Relaxed crystal structures

Sc3Ir5B2 (P4/mbm), relaxed in r2SCAN:
{"group": "P4/mbm", "cell": {"a": 9.56, "c": 3.056}, "sites": [["Sc", "2a", 0, 0, 0], ["Sc", "4g", 0.1767, 0.6767, 0], ["Ir", "2c", 0, 0.5, 0.5], ["Ir", "8j", 0.0704, 0.2228, 0.5], ["B", "4g", 0.6224, 0.1224, 0]]}

LiScIr2 (Fm-3m), relaxed in r2SCAN:
{"group": "Fm-3m", "cell": {"a": 6.153}, "sites": [["Sc", "4a", 0, 0, 0], ["Li", "4b", 0.5, 0.5, 0.5], ["Ir", "8c", 0.25, 0.25, 0.25]]}

ScIr4Ga3 (Im-3m), relaxed in r2SCAN:
{"group": "Im-3m", "cell": {"a": 6.128}, "sites": [["Sc", "2a", 0, 0, 0], ["Ga", "6b", 0, 0.5, 0.5], ["Ir", "8c", 0.25, 0.25, 0.25]]}

Ca2ScIr2 (Immm), relaxed in r2SCAN:
{"group": "Immm", "cell": {"a": 9.129, "b": 5.87, "c": 4.14}, "sites": [["Sc", "2a", 0, 0, 0], ["Ca", "4f", 0.2011, 0.5, 0], ["Ir", "4h", 0, 0.2782, 0.5]]}

Li5ScIr2 (I-42d), relaxed in r2SCAN:
{"group": "I-42d", "cell": {"a": 6.224, "c": 11.945}, "sites": [["Sc", "4a", 0, 0, 0], ["Li", "4b", 0, 0, 0.5], ["Li", "8c", 0, 0, 0.2453], ["Li", "8d", 0.7088, 0.25, 0.125], ["Ir", "8d", 0.2474, 0.25, 0.125]]}

ScIr4Zn3 (Im-3m), relaxed in r2SCAN:
{"group": "Im-3m", "cell": {"a": 6.102}, "sites": [["Sc", "2a", 0, 0, 0], ["Zn", "6b", 0, 0.5, 0.5], ["Ir", "8c", 0.25, 0.25, 0.25]]}

ScIr4Zn3 (Cmmm), relaxed in r2SCAN:
{"group": "Cmmm", "cell": {"a": 8.593, "b": 6.12, "c": 4.322}, "sites": [["Sc", "2a", 0, 0, 0], ["Zn", "2b", 0.5, 0, 0], ["Zn", "4h", 0.2401, 0, 0.5], ["Ir", "4e", 0.25, 0.25, 0], ["Ir", "4j", 0, 0.2682, 0.5]]}

Sc3Ir10Zn7 (C2/m), relaxed in r2SCAN:
{"group": "C2/m", "cell": {"a": 17.848, "b": 4.355, "c": 7.464, "beta": 97.65}, "sites": [["Sc", "2a", 0, 0, 0], ["Sc", "4i", 0.3022, 0, 0.1102], ["Zn", "4i", 0.1029, 0, 0.7021], ["Zn", "4i", 0.1996, 0, 0.4018], ["Zn", "4i", 0.4026, 0, 0.8071], ["Zn", "2d", 0, 0.5, 0.5], ["Ir", "4i", 0.1498, 0, 0.0563], ["Ir", "4i", 0.2537, 0, 0.7405], ["Ir", "4i", 0.3522, 0, 0.4641], ["Ir", "4i", 0.4513, 0, 0.1607], ["Ir", "4i", 0.0506, 0, 0.3588]]}

Sc3Ir10Ga7 (C2/m), relaxed in r2SCAN:
{"group": "C2/m", "cell": {"a": 17.966, "b": 4.376, "c": 7.473, "beta": 97.7}, "sites": [["Sc", "2a", 0, 0, 0], ["Sc", "4i", 0.3024, 0, 0.1075], ["Ga", "4i", 0.1024, 0, 0.7061], ["Ga", "4i", 0.1999, 0, 0.3994], ["Ga", "4i", 0.4018, 0, 0.8096], ["Ga", "2d", 0, 0.5, 0.5], ["Ir", "4i", 0.1505, 0, 0.0583], ["Ir", "4i", 0.2516, 0, 0.738], ["Ir", "4i", 0.3528, 0, 0.4619], ["Ir", "4i", 0.4528, 0, 0.165], ["Ir", "4i", 0.0518, 0, 0.3602]]}

ScIr5Zn4 (C2/m), relaxed in r2SCAN:
{"group": "C2/m", "cell": {"a": 12.92, "b": 4.308, "c": 5.259, "beta": 105.92}, "sites": [["Sc", "2a", 0, 0, 0], ["Zn", "4i", 0.2003, 0, 0.7999], ["Zn", "4i", 0.4032, 0, 0.6218], ["Ir", "2c", 0, 0, 0.5], ["Ir", "4i", 0.2066, 0, 0.3101], ["Ir", "4i", 0.3938, 0, 0.1149]]}
